Relaxed structures from a DFT study of O on N's site at the threading screw (c-type) dislocation in GaN (P63mc)

They can include metastable forms and reference structures, such as a clean host or a free molecule. Learned potentials proposed many of the starting structures, and made any amorphous part.

The defect in the dipole's cell (Ga336N335O, charge +1), relaxed in r2SCAN:
672
Lattice="17.5781 -19.2567 2.5678 20.6375 19.2567 -2.5087 0 0 10.3674" pbc="T T T"
N 16.967 10.531 -1.35
N 15.378 13.298 -1.411
N 23.313 10.562 -1.303
N 24.892 13.331 -1.293
N 20.139 10.55 -1.249
N 18.543 13.312 -1.202
N 21.718 13.325 -1.167
N 20.107 16.086 -0.959
N 23.285 16.095 -0.996
Ga 13.75 8.691 -0.928
Ga 26.518 8.734 -0.878
Ga 15.345 11.446 -0.815
Ga 15.345 5.944 -0.665
Ga 24.922 5.988 -0.665
Ga 16.941 8.697 -0.692
Ga 23.327 8.729 -0.664
Ga 24.922 11.481 -0.73
Ga 20.135 8.715 -0.601
Ga 18.534 11.456 -0.629
Ga 21.729 11.47 -0.601
Ga 16.93 14.204 -0.59
Ga 18.542 5.96 -0.512
Ga 21.733 5.977 -0.509
Ga 20.123 14.212 -0.47
Ga 23.317 14.224 -0.514
N 4.242 3.238 -0.253
Ga 16.955 3.21 -0.33
Ga 20.146 3.222 -0.277
Ga 23.329 3.242 -0.337
Ga 18.51 16.956 -0.256
Ga 21.698 16.965 -0.232
Ga 12.196 0.461 0.017
Ga 15.386 0.466 -0.011
Ga 18.571 0.469 0.004
Ga 21.744 0.481 0.015
Ga 24.893 0.512 -0.006
N 32.818 3.262 0.045
N 7.491 3.226 0.055
N 9.26 0.387 0.232
Ga 2.628 2.287 0.23
Ga 5.824 2.285 0.35
Ga 23.384 -2.267 0.381
Ga 34.452 2.257 0.407
N 28.251 -3.173 0.472
Ga 13.825 -2.281 0.481
N 9.051 5.945 0.496
N 31.232 5.982 0.517
Ga 26.564 -2.244 0.61
N 29.539 3.278 0.704
N 10.62 8.698 0.686
Ga 24.98 -5.023 0.777
N 8.944 -3.142 0.776
N 10.737 3.209 0.802
N 29.654 8.742 0.754
N 7.428 -5.921 0.922
Ga 12.243 -5.017 0.911
Ga 10.632 -2.24 0.937
Ga 9.048 2.382 0.868
Ga 7.393 5.028 0.868
Ga 32.918 5.117 0.897
N 28.032 6.003 0.948
Ga 31.288 2.771 0.986
N 12.222 5.939 0.964
N 13.793 8.691 1.028
Ga 10.65 -7.762 1.15
Ga 26.567 -7.792 1.071
N 31.37 -3.163 1.115
Ga 8.985 7.773 1.142
N 26.475 8.747 1.078
N 15.39 11.436 1.137
Ga 28.15 -5.012 1.174
N 24.894 11.503 1.224
N 5.808 -3.161 1.313
N 15.373 5.915 1.291
N 24.898 5.961 1.29
N 16.964 8.683 1.262
N 23.311 8.724 1.29
N 18.552 11.461 1.324
Ga 29.739 -7.8 1.431
Ga 9.061 -4.978 1.365
N 13.801 3.133 1.432
N 26.495 3.184 1.362
Ga 10.582 5.019 1.384
Ga 29.663 5.123 1.366
N 18.553 5.93 1.442
N 21.73 5.947 1.445
N 20.138 8.705 1.352
N 21.723 11.481 1.352
N 16.975 14.222 1.362
N 23.304 14.256 1.441
Ga 7.475 -7.763 1.505
N 34.509 -3.166 1.497
Ga 29.736 -2.198 1.517
Ga 12.163 7.78 1.527
N 20.135 14.237 1.483
N 16.974 3.162 1.627
N 23.335 3.184 1.62
Ga 28.1 7.839 1.566
Ga 13.757 10.527 1.632
Ga 31.324 -5.043 1.658
N 7.157 -0.37 1.659
N 28.27 0.386 1.711
N 20.156 3.177 1.679
Ga 26.516 10.581 1.723
N 18.545 16.995 1.696
N 21.708 17.003 1.722
Ga 5.872 -5.027 1.784
N 1.01 -0.407 1.848
N 4.155 -0.389 1.802
N 32.83 -0.348 1.81
Ga 26.513 5.067 1.841
Ga 15.347 7.776 1.83
Ga 15.369 13.248 1.82
Ga 7.393 -2.25 1.886
N 36.045 -0.405 1.908
N 15.415 0.393 1.945
Ga 28.104 2.307 1.898
Ga 13.751 5.023 1.861
Ga 24.924 7.818 1.857
Ga 16.95 10.521 1.88
Ga 23.33 10.563 1.927
Ga 24.924 13.325 1.935
N 29.577 -0.241 2.016
N 12.25 0.287 1.972
N 18.593 0.417 1.959
N 21.781 0.424 1.973
N 24.986 0.416 1.959
Ga 12.23 2.217 2.049
Ga 18.544 7.787 1.991
Ga 21.735 7.805 2.001
Ga 20.139 10.544 1.981
Ga 18.543 13.281 2.026
Ga 32.889 -2.292 2.121
Ga 16.95 5.038 2.092
Ga 23.332 5.061 2.091
Ga 21.731 13.302 2.062
Ga 4.244 -2.278 2.184
N 2.613 2.351 2.186
Ga 20.143 5.049 2.162
Ga 23.318 16.059 2.231
N 15.379 -16.033 2.322
N 18.6 -16.024 2.253
N 17.019 -2.337 2.277
N 20.213 -2.326 2.26
N 23.417 -2.323 2.34
Ga 8.802 0.342 2.306
Ga 15.381 2.286 2.313
Ga 24.933 2.315 2.294
N 5.8 2.379 2.299
Ga 20.126 16.039 2.269
N 13.837 -2.361 2.433
Ga 18.564 2.298 2.395
Ga 21.75 2.308 2.398
N 34.429 2.354 2.366
N 17.001 -13.289 2.511
N 20.21 -13.286 2.511
N 18.617 -5.069 2.484
N 21.815 -5.064 2.53
N 18.609 -10.548 2.609
N 17.015 -7.808 2.632
N 20.215 -7.807 2.615
N 15.421 -5.078 2.585
N 26.65 -2.341 2.588
Ga 2.594 0.461 2.586
Ga 5.712 0.474 2.581
N 13.814 -13.261 2.669
N 23.423 -13.293 2.688
N 15.412 -10.54 2.692
N 21.815 -10.548 2.681
N 23.415 -7.803 2.75
N 25.012 -5.053 2.732
Ga 17.007 -0.453 2.698
Ga 20.184 -0.446 2.702
Ga 23.372 -0.435 2.731
Ga 34.466 0.443 2.675
Ga 37.646 0.451 2.663
Ga 31.344 0.591 2.65
Ga 17.011 -16.977 2.805
N 13.815 -7.81 2.802
Ga 13.845 -0.459 2.75
Ga 26.572 -0.436 2.755
N 8.962 2.268 2.824
N 31.237 2.501 2.823
N 7.421 5.057 2.821
N 32.86 5.1 2.848
N 25.016 -10.556 2.91
N 12.204 -10.528 2.927
N 12.232 -5.087 2.863
N 10.678 -2.421 2.897
N 26.602 -7.805 3.026
Ga 18.618 -3.2 2.977
Ga 21.803 -3.192 3.012
Ga 4.2 3.211 2.974
Ga 15.428 -14.225 3.142
Ga 18.61 -14.222 3.063
Ga 21.793 -14.223 3.145
N 10.609 -7.765 3.107
N 28.202 -5.07 3.13
Ga 15.445 -3.207 3.067
Ga 10.715 -0.533 3.104
N 9.031 7.761 3.1
Ga 17.021 -11.467 3.244
Ga 20.204 -11.466 3.24
Ga 17.031 -5.955 3.205
Ga 20.21 -5.952 3.18
Ga 24.999 -3.173 3.183
Ga 15.437 -8.706 3.348
Ga 18.617 -8.71 3.258
Ga 21.798 -8.709 3.32
Ga 23.391 -5.947 3.305
N 9.008 -4.987 3.326
Ga 7.376 3.177 3.267
Ga 32.938 3.242 3.331
N 10.627 4.967 3.346
N 29.626 5.073 3.317
Ga 23.384 -11.472 3.398
Ga 13.843 -11.437 3.405
N 29.786 -7.805 3.388
Ga 13.855 -5.966 3.387
Ga 12.302 -3.235 3.364
Ga 24.974 -8.718 3.53
N 7.431 -7.748 3.462
N 29.923 -2.473 3.459
N 12.205 7.746 3.485
N 28.065 7.814 3.522
Ga 12.242 -8.688 3.581
Ga 26.556 -5.961 3.594
N 31.415 -5.089 3.607
N 13.792 10.52 3.588
Ga 10.652 -11.434 3.707
Ga 10.655 -5.924 3.731
N 5.841 -4.977 3.742
Ga 28.188 -3.243 3.687
Ga 8.979 5.92 3.72
Ga 31.294 5.973 3.742
N 26.485 10.574 3.678
N 7.425 -2.17 3.845
N 27.968 2.272 3.84
N 13.798 4.982 3.819
N 26.464 5.05 3.795
N 15.379 7.758 3.785
N 24.896 7.807 3.811
N 16.969 10.527 3.833
N 15.382 13.288 3.771
Ga 9.062 -8.678 3.913
Ga 28.15 -8.722 3.858
N 18.556 7.775 3.944
Ga 10.572 8.69 3.913
N 20.141 10.548 3.934
N 23.312 10.564 3.881
N 24.892 13.333 3.891
Ga 29.75 -5.979 4.014
Ga 9.078 -3.159 3.98
N 12.242 2.174 3.994
Ga 10.565 3.134 3.995
Ga 29.604 3.267 3.961
N 16.969 5.008 4.046
N 23.308 5.039 4.044
N 21.727 7.793 3.954
Ga 29.701 8.737 3.983
N 18.55 13.304 3.98
N 21.72 13.323 4.017
Ga 7.476 -5.921 4.149
N 32.99 -2.264 4.061
N 4.249 -2.231 4.139
Ga 29.737 -0.69 4.103
N 20.143 5.024 4.115
N 24.877 2.283 4.245
Ga 12.154 5.925 4.191
Ga 28.093 6.002 4.194
N 20.113 16.082 4.225
N 23.287 16.095 4.188
N 15.385 2.245 4.267
N 18.562 2.263 4.349
Ga 13.75 8.689 4.256
Ga 26.513 8.744 4.309
Ga 31.393 -3.311 4.361
N 21.731 2.274 4.352
Ga 15.347 11.439 4.368
Ga 5.893 -3.171 4.538
N 2.638 0.501 4.538
N 5.843 0.535 4.513
Ga 15.345 5.943 4.519
Ga 24.915 5.994 4.521
Ga 16.942 8.695 4.492
Ga 23.325 8.731 4.521
Ga 24.92 11.484 4.454
N 31.321 0.414 4.624
N 34.496 0.486 4.627
N 37.667 0.492 4.617
Ga 26.494 3.262 4.595
Ga 20.134 8.713 4.582
Ga 18.537 11.451 4.554
Ga 21.729 11.47 4.583
Ga 16.938 14.19 4.59
Ga 34.526 -3.238 4.718
N 13.777 -0.508 4.707
N 16.98 -0.491 4.652
N 20.162 -0.483 4.656
N 23.318 -0.48 4.683
N 26.403 -0.481 4.712
Ga 13.744 3.196 4.655
Ga 18.541 5.959 4.672
Ga 21.73 5.977 4.675
Ga 20.126 14.209 4.713
Ga 23.318 14.224 4.67
N 16.998 -16.916 4.761
Ga 23.321 3.244 4.848
N 18.602 -3.226 4.932
Ga 7.503 -0.402 4.899
Ga 28.009 0.504 4.922
N 4.244 3.238 4.931
Ga 16.954 3.21 4.854
Ga 20.143 3.223 4.907
Ga 18.515 16.948 4.927
N 18.602 -14.176 5.018
N 15.394 -3.23 5.023
N 21.807 -3.224 4.968
Ga 32.904 -0.518 5.04
Ga 4.254 -0.449 5.036
Ga 21.7 16.964 4.952
N 15.403 -14.178 5.097
N 21.799 -14.169 5.098
N 20.214 -5.964 5.134
N 25.017 -3.222 5.143
Ga 1.054 -0.463 5.077
Ga 36.085 -0.48 5.135
N 10.462 -0.405 5.085
N 17.006 -11.441 5.198
N 20.208 -11.439 5.193
N 18.611 -8.702 5.211
N 17.007 -5.963 5.159
Ga 12.197 0.461 5.201
Ga 15.385 0.466 5.173
Ga 18.569 0.469 5.187
Ga 21.738 0.481 5.199
Ga 24.878 0.512 5.181
N 7.492 3.226 5.238
N 15.407 -8.697 5.302
N 21.815 -8.707 5.274
N 13.797 -5.957 5.344
N 23.419 -5.967 5.262
N 12.166 -3.202 5.328
N 32.836 3.226 5.263
N 23.409 -11.453 5.352
N 13.809 -11.429 5.359
N 9.26 0.387 5.416
Ga 2.632 2.286 5.414
Ga 15.424 -16.058 5.544
Ga 18.602 -16.051 5.481
N 12.2 -8.692 5.537
N 25.014 -8.725 5.487
Ga 17.009 -2.283 5.506
Ga 20.196 -2.279 5.488
Ga 5.826 2.285 5.534
N 26.614 -5.97 5.552
N 28.237 -3.196 5.646
Ga 23.381 -2.267 5.564
Ga 34.482 2.25 5.596
Ga 17.018 -13.298 5.741
Ga 20.196 -13.296 5.74
N 10.61 -11.448 5.662
N 10.59 -5.928 5.69
Ga 18.613 -5.033 5.714
Ga 13.825 -2.28 5.665
N 9.051 5.943 5.679
N 31.239 5.971 5.696
Ga 18.611 -10.542 5.839
N 28.198 -8.735 5.815
Ga 20.207 -7.787 5.845
Ga 15.428 -5.033 5.816
Ga 21.798 -5.031 5.759
Ga 26.557 -2.251 5.793
Ga 13.853 -13.275 5.912
Ga 23.377 -13.306 5.914
Ga 15.433 -10.533 5.926
Ga 21.794 -10.545 5.911
N 9.02 -8.689 5.869
Ga 17.023 -7.784 5.864
Ga 31.275 2.256 5.86
N 29.61 3.214 5.894
N 10.619 8.694 5.869
N 29.659 8.735 5.938
Ga 13.836 -7.781 6.033
Ga 23.39 -7.791 5.979
N 29.792 -5.965 5.971
Ga 24.977 -5.027 5.96
N 8.944 -3.141 5.959
N 10.738 3.209 5.986
Ga 24.978 -10.561 6.138
N 7.427 -5.919 6.106
Ga 12.243 -5.015 6.095
Ga 10.632 -2.239 6.121
Ga 9.049 2.382 6.051
Ga 7.393 5.027 6.052
Ga 32.885 5.04 6.08
N 12.222 5.937 6.148
N 28.073 5.967 6.147
Ga 12.243 -10.527 6.157
N 13.793 8.687 6.212
Ga 10.65 -7.758 6.335
Ga 26.564 -7.798 6.254
N 31.386 -3.185 6.292
Ga 8.985 7.771 6.326
N 26.487 8.734 6.264
N 15.392 11.428 6.321
Ga 28.142 -5.031 6.352
N 16.966 8.679 6.446
N 24.898 11.499 6.409
Ga 9.061 -4.977 6.549
N 5.809 -3.16 6.497
Ga 29.72 5.037 6.544
N 15.373 5.914 6.475
N 24.909 5.954 6.475
N 20.141 8.702 6.536
N 23.316 8.72 6.474
N 18.556 11.454 6.508
N 21.725 11.479 6.536
N 16.982 14.202 6.543
Ga 29.739 -7.805 6.615
N 13.801 3.132 6.616
N 26.51 3.168 6.551
Ga 10.582 5.018 6.568
N 18.555 5.928 6.626
N 21.734 5.945 6.629
N 23.305 14.254 6.625
Ga 7.474 -7.76 6.689
N 34.526 -3.189 6.673
Ga 29.71 -2.281 6.669
Ga 12.163 7.778 6.711
Ga 28.115 7.814 6.748
N 20.135 14.235 6.667
Ga 31.328 -5.057 6.842
N 7.158 -0.369 6.843
N 16.975 3.162 6.811
N 23.339 3.182 6.805
Ga 13.757 10.523 6.816
N 28.241 0.352 6.894
N 20.158 3.176 6.863
Ga 26.521 10.573 6.906
N 18.539 16.991 6.882
N 21.706 17.003 6.906
Ga 5.872 -5.025 6.968
N 1.016 -0.409 7.033
N 4.157 -0.389 6.986
N 32.9 -0.415 7.002
Ga 13.752 5.022 7.045
Ga 26.53 5.056 7.02
Ga 15.348 7.774 7.014
Ga 24.93 7.813 7.041
Ga 15.371 13.238 7.004
Ga 7.393 -2.249 7.07
N 36.061 -0.415 7.095
N 15.415 0.392 7.129
N 18.591 0.416 7.143
N 24.978 0.413 7.144
Ga 28.137 2.288 7.058
Ga 16.952 10.516 7.064
Ga 23.333 10.561 7.111
Ga 24.926 13.322 7.119
N 29.516 -0.342 7.207
N 12.25 0.286 7.156
N 21.778 0.424 7.157
Ga 12.23 2.216 7.233
Ga 18.545 7.785 7.175
Ga 21.739 7.802 7.186
Ga 20.142 10.54 7.165
Ga 18.548 13.272 7.211
Ga 21.732 13.301 7.246
Ga 32.911 -2.332 7.298
Ga 16.951 5.037 7.276
Ga 20.146 5.048 7.346
Ga 23.337 5.059 7.275
N 18.607 -16.023 7.436
Ga 4.245 -2.278 7.368
N 20.211 -2.327 7.444
N 2.614 2.351 7.371
Ga 23.318 16.059 7.415
N 15.396 -16.028 7.501
N 17.018 -2.337 7.461
N 23.413 -2.324 7.523
Ga 8.802 0.343 7.49
Ga 15.382 2.285 7.497
Ga 24.939 2.312 7.478
N 5.801 2.38 7.483
Ga 20.125 16.039 7.453
N 13.837 -2.362 7.617
Ga 18.565 2.298 7.579
Ga 21.752 2.307 7.582
N 34.443 2.331 7.555
N 17 -13.288 7.695
N 20.21 -13.286 7.695
N 18.615 -5.07 7.668
N 21.812 -5.065 7.714
Ga 31.332 0.426 7.716
N 18.608 -10.548 7.793
N 17.013 -7.81 7.817
N 20.213 -7.808 7.799
N 15.42 -5.079 7.769
N 26.641 -2.349 7.772
Ga 37.652 0.449 7.846
Ga 2.597 0.461 7.77
Ga 5.713 0.474 7.765
N 13.797 -13.283 7.866
N 23.423 -13.294 7.871
N 15.406 -10.547 7.879
N 21.814 -10.549 7.865
N 23.413 -7.806 7.934
N 25.007 -5.058 7.916
Ga 13.845 -0.459 7.934
Ga 17.006 -0.454 7.882
Ga 20.183 -0.447 7.886
Ga 23.368 -0.436 7.916
Ga 26.562 -0.439 7.937
Ga 34.478 0.425 7.857
N 31.241 2.311 7.905
Ga 17.02 -16.977 7.989
N 13.814 -7.812 7.986
N 12.232 -5.088 8.047
N 8.963 2.269 8.008
N 7.421 5.058 8.005
N 32.847 5.058 8.033
N 25.014 -10.56 8.093
N 12.203 -10.532 8.112
N 10.677 -2.421 8.081
Ga 18.61 -14.222 8.247
N 26.597 -7.817 8.209
Ga 18.616 -3.201 8.161
Ga 21.801 -3.193 8.196
Ga 4.201 3.211 8.158
Ga 15.425 -14.226 8.326
Ga 21.793 -14.223 8.329
N 10.61 -7.767 8.291
N 28.187 -5.103 8.31
Ga 15.444 -3.208 8.251
Ga 10.715 -0.534 8.288
N 9.031 7.763 8.284
Ga 17.02 -11.468 8.428
Ga 20.203 -11.467 8.424
Ga 18.615 -8.711 8.442
Ga 17.029 -5.957 8.389
Ga 20.208 -5.953 8.364
Ga 24.992 -3.178 8.366
Ga 32.863 3.17 8.426
Ga 15.434 -8.712 8.533
Ga 21.796 -8.71 8.504
Ga 23.387 -5.949 8.489
N 9.008 -4.988 8.51
Ga 12.302 -3.236 8.548
Ga 7.376 3.177 8.451
N 10.627 4.968 8.53
N 29.651 5.01 8.503
Ga 13.834 -11.455 8.589
Ga 23.383 -11.474 8.582
N 7.433 -7.751 8.646
N 29.785 -7.815 8.571
Ga 13.854 -5.967 8.571
N 29.894 -2.577 8.599
Ga 24.97 -8.724 8.715
N 12.205 7.748 8.669
N 28.073 7.795 8.703
Ga 12.241 -8.694 8.765
Ga 26.543 -5.977 8.781
N 31.416 -5.111 8.792
N 13.791 10.523 8.772
Ga 10.654 -11.453 8.889
Ga 10.655 -5.926 8.915
N 5.842 -4.978 8.926
Ga 28.156 -3.289 8.876
Ga 8.979 5.921 8.904
Ga 31.294 5.951 8.918
N 26.488 10.567 8.861
Ga 28.148 -8.727 9.042
N 7.425 -2.17 9.029
N 27.993 2.246 9.02
N 13.798 4.982 9.002
N 26.471 5.036 8.974
N 15.379 7.759 8.969
N 24.899 7.801 8.995
Ga 9.064 -8.684 9.096
Ga 29.672 3.175 9.103
N 18.555 7.776 9.128
N 21.728 7.793 9.138
Ga 10.573 8.692 9.097
Ga 29.746 -5.99 9.198
Ga 9.077 -3.16 9.164
N 32.998 -2.325 9.246
Ga 29.634 -0.822 9.208
N 12.243 2.175 9.178
Ga 10.565 3.135 9.179
N 16.97 5.008 9.23
N 23.312 5.037 9.228
Ga 29.702 8.729 9.164
Ga 7.476 -5.923 9.333
N 4.248 -2.231 9.323
N 20.144 5.024 9.299
N 24.888 2.282 9.429
Ga 12.155 5.926 9.375
Ga 28.107 5.974 9.358
Ga 31.38 -3.334 9.547
N 15.386 2.245 9.451
N 18.564 2.263 9.533
N 21.736 2.274 9.536
O 31.32 0.029 9.565
Ga 5.892 -3.172 9.722
N 2.633 0.501 9.723
N 5.841 0.535 9.697
N 16.981 -0.491 9.836
N 20.166 -0.483 9.84
N 34.454 0.479 9.815
N 37.653 0.491 9.801
Ga 13.744 3.196 9.839
Ga 26.515 3.251 9.771
N 17 -16.919 9.946
Ga 34.534 -3.267 9.906
N 13.777 -0.508 9.89
N 23.328 -0.478 9.869
N 26.431 -0.471 9.897
N 18.603 -3.226 10.116
Ga 7.502 -0.402 10.082
Ga 28.045 0.517 10.115
N 18.602 -14.176 10.201
N 15.394 -3.23 10.207
N 21.81 -3.223 10.152
Ga 32.923 -0.595 10.222
Ga 4.251 -0.448 10.219
N 15.404 -14.186 10.281
N 21.799 -14.168 10.282
N 17.007 -5.965 10.343
N 20.214 -5.964 10.318
N 25.022 -3.218 10.327
Ga 1.047 -0.462 10.261
Ga 36.072 -0.481 10.318
N 10.462 -0.405 10.269
N 17.005 -11.443 10.382
N 20.207 -11.439 10.377
N 18.61 -8.703 10.395
N 23.421 -5.965 10.446
N 23.41 -11.452 10.536
N 13.803 -11.444 10.543
N 15.405 -8.703 10.486
N 21.815 -8.706 10.458
N 13.796 -5.96 10.528
N 12.166 -3.203 10.512
Ga 15.419 -16.064 10.73
Ga 18.601 -16.051 10.664
N 12.199 -8.698 10.722
N 25.015 -8.722 10.672
N 26.619 -5.963 10.74
Ga 17.009 -2.283 10.69
Ga 20.197 -2.279 10.672
N 10.61 -11.464 10.847
Ga 17.016 -13.301 10.923
Ga 20.196 -13.296 10.924
N 10.59 -5.93 10.874
Ga 18.613 -5.033 10.898
Ga 21.799 -5.031 10.943
Ga 18.61 -10.543 11.023
N 28.198 -8.733 10.999
Ga 17.022 -7.787 11.047
Ga 20.206 -7.787 11.029
Ga 15.428 -5.034 11
Ga 13.839 -13.299 11.078
Ga 23.377 -13.305 11.098
Ga 15.428 -10.541 11.106
Ga 21.794 -10.544 11.094
N 9.02 -8.696 11.053
Ga 13.835 -7.784 11.216
Ga 23.391 -7.79 11.163
N 29.791 -5.959 11.155
Ga 24.979 -10.559 11.322
Ga 12.242 -10.536 11.337
